Relaxed crystal structures

NaCaP (F-43m), relaxed in r2SCAN+rVV10:
{"group": "F-43m", "cell": {"a": 6.737}, "sites": [["Na", "4a", 0, 0, 0], ["Ca", "4b", 0.5, 0.5, 0.5], ["P", "4c", 0.25, 0.25, 0.25]]}

NaBaP (P-62m), relaxed in r2SCAN+rVV10:
{"group": "P-62m", "cell": {"a": 7.904, "c": 4.668}, "sites": [["Ba", "3g", 0.5859, 0, 0.5], ["Na", "3f", 0.2414, 0, 0], ["P", "2c", "1/3", "2/3", 0], ["P", "1b", 0, 0, 0.5]]}

KCaP (P4/nmm), relaxed in r2SCAN+rVV10:
{"group": "P4/nmm", "origin": 2, "cell": {"a": 4.987, "c": 7.437}, "sites": [["Ca", "2a", 0.75, 0.25, 0], ["K", "2c", 0.25, 0.25, 0.6221], ["P", "2c", 0.25, 0.25, 0.1898]]}

RbCaAs (P4/nmm), relaxed in r2SCAN+rVV10:
{"group": "P4/nmm", "origin": 2, "cell": {"a": 5.115, "c": 7.884}, "sites": [["Ca", "2a", 0.75, 0.25, 0], ["Rb", "2c", 0.25, 0.25, 0.6268], ["As", "2c", 0.25, 0.25, 0.1864]]}

CsCaAs (P4/nmm), relaxed in r2SCAN+rVV10:
{"group": "P4/nmm", "origin": 2, "cell": {"a": 5.147, "c": 8.211}, "sites": [["Ca", "2a", 0.75, 0.25, 0], ["Cs", "2c", 0.25, 0.25, 0.626], ["As", "2c", 0.25, 0.25, 0.178]]}

CsBaAs (P4/nmm), relaxed in r2SCAN+rVV10:
{"group": "P4/nmm", "origin": 2, "cell": {"a": 5.66, "c": 8.299}, "sites": [["Ba", "2a", 0.75, 0.25, 0], ["Cs", "2c", 0.25, 0.25, 0.6207], ["As", "2c", 0.25, 0.25, 0.1971]]}

NaCaAs (P4/nmm), relaxed in r2SCAN+rVV10:
{"group": "P4/nmm", "origin": 2, "cell": {"a": 4.994, "c": 7.123}, "sites": [["Ca", "2a", 0.75, 0.25, 0], ["Na", "2c", 0.25, 0.25, 0.6089], ["As", "2c", 0.25, 0.25, 0.2101]]}

KBeAs (P4/nmm), relaxed in r2SCAN+rVV10:
{"group": "P4/nmm", "origin": 2, "cell": {"a": 4.026, "c": 7.711}, "sites": [["Be", "2a", 0.75, 0.25, 0], ["K", "2c", 0.25, 0.25, 0.6549], ["As", "2c", 0.25, 0.25, 0.165]]}

RbBeAs (P63/mmc), relaxed in r2SCAN+rVV10:
{"group": "P6_3/mmc", "cell": {"a": 3.886, "c": 11.043}, "sites": [["Rb", "2a", 0, 0, 0], ["Be", "2c", "1/3", "2/3", 0.25], ["As", "2d", "1/3", "2/3", 0.75]]}

CsCaP (P4/nmm), relaxed in r2SCAN+rVV10:
{"group": "P4/nmm", "origin": 2, "cell": {"a": 5.049, "c": 8.032}, "sites": [["Ca", "2a", 0.75, 0.25, 0], ["Cs", "2c", 0.25, 0.25, 0.6243], ["P", "2c", 0.25, 0.25, 0.1743]]}

CsCaAs (P63/mmc), relaxed in r2SCAN+rVV10:
{"group": "P6_3/mmc", "cell": {"a": 4.971, "c": 11.052}, "sites": [["Cs", "2a", 0, 0, 0], ["Ca", "2c", "1/3", "2/3", 0.25], ["As", "2d", "1/3", "2/3", 0.75]]}

CsCaAs (Pnma), relaxed in r2SCAN+rVV10:
{"group": "Pnma", "cell": {"a": 9.139, "b": 5.216, "c": 8.367}, "sites": [["Cs", "4c", 0.0001, 0.25, 0.6539], ["Ca", "4c", 0.1438, 0.25, 0.0772], ["As", "4c", 0.3193, 0.25, 0.3889]]}
